Relaxed structures: Mg2VI6

Sheets with different numbers of (0001) layers were taken from layered Mg2VI6, stacked as in the bulk. Each sheet stands free in vacuum, and its atoms and in-plane lattice relaxed.

A sheet of Mg2VI6 (P-31m), 1 layer, spin-polarized, relaxed in HSE06+D3 (VASP):
9
Lattice="7.1526 0 0 -3.5763 6.1944 0 0 0 16.3196" pbc="T T F"
I 2.344 0 6.516
I -1.172 2.03 6.516
I 2.404 4.164 6.516
V 0 0 8.16
Mg 3.576 2.065 8.16
Mg 0 4.13 8.16
I 4.809 0 9.804
I 1.172 2.03 9.804
I -2.404 4.164 9.804

A sheet of Mg2VI6 (P-31m), 1 layer, spin-polarized, relaxed in rVV10 (our DFT code):
9
Lattice="7.2015 0 0 -3.6008 6.2367 0 0 0 16.3196" pbc="T T F"
I 2.344 0 6.494
I -1.172 2.03 6.494
I 2.429 4.207 6.494
V 0 0 8.16
Mg 3.601 2.079 8.16
Mg 0 4.158 8.16
I 4.857 0 9.826
I 1.172 2.03 9.826
I -2.429 4.207 9.826

A sheet of Mg2VI6 (P-31m), 1 layer, spin-polarized, relaxed in r2SCAN+D3(BJ) (our DFT code):
9
Lattice="7.1494 0 0 -3.5747 6.1916 0 0 0 16.3196" pbc="T T F"
I 2.338 0 6.51
I -1.169 2.024 6.51
I 2.406 4.167 6.51
V 0 0 8.16
Mg 3.575 2.064 8.16
Mg 0 4.128 8.16
I 4.812 0 9.81
I 1.169 2.024 9.81
I -2.406 4.167 9.81

A sheet of Mg2VI6 (P-31m), 2 layers, spin-polarized, relaxed in HSE06+D3 (VASP):
18
Lattice="7.1548 0 0 -3.5774 6.1963 0 0 0 23.0761" pbc="T T F"
I 2.344 0 6.415
I -1.172 2.03 6.415
I 2.406 4.167 6.415
V 0 0 8.058
Mg 3.577 2.065 8.055
Mg 0 4.131 8.055
I 4.808 0 9.692
I 1.173 2.033 9.692
I -2.404 4.164 9.692
I 2.347 0 13.385
I -1.173 2.033 13.385
I 2.404 4.164 13.385
V 0 0 15.018
Mg 3.577 2.065 15.021
Mg 0 4.131 15.021
I 4.811 0 16.661
I 1.172 2.03 16.661
I -2.406 4.167 16.661

A sheet of Mg2VI6 (P-31m), 2 layers, spin-polarized, relaxed in rVV10 (our DFT code):
18
Lattice="7.205 0 0 -3.6025 6.2397 0 0 0 23.0761" pbc="T T F"
I 2.342 0 6.485
I -1.171 2.028 6.485
I 2.432 4.212 6.485
Mg 3.603 2.08 8.145
Mg 0 4.16 8.145
V 0 0 8.156
I 4.854 0 9.812
I 1.176 2.036 9.812
I -2.427 4.203 9.812
I 2.351 0 13.264
I -1.176 2.036 13.264
I 2.427 4.203 13.264
V 0 0 14.92
Mg 3.603 2.08 14.931
Mg 0 4.16 14.931
I 4.863 0 16.592
I 1.171 2.028 16.592
I -2.432 4.212 16.592

A sheet of Mg2VI6 (P-31m), 2 layers, spin-polarized, relaxed in r2SCAN+D3(BJ) (our DFT code):
18
Lattice="7.1458 0 0 -3.5729 6.1884 0 0 0 23.0761" pbc="T T F"
I 2.335 0 6.463
I -1.167 2.022 6.463
I 2.405 4.166 6.463
V 0 0 8.115
Mg 3.573 2.063 8.11
Mg 0 4.126 8.11
I 4.806 0 9.758
I 1.17 2.027 9.758
I -2.403 4.162 9.758
I 2.34 0 13.319
I -1.17 2.027 13.319
I 2.403 4.162 13.319
V 0 0 14.961
Mg 3.573 2.063 14.966
Mg 0 4.126 14.966
I 4.811 0 16.613
I 1.167 2.022 16.613
I -2.405 4.166 16.613
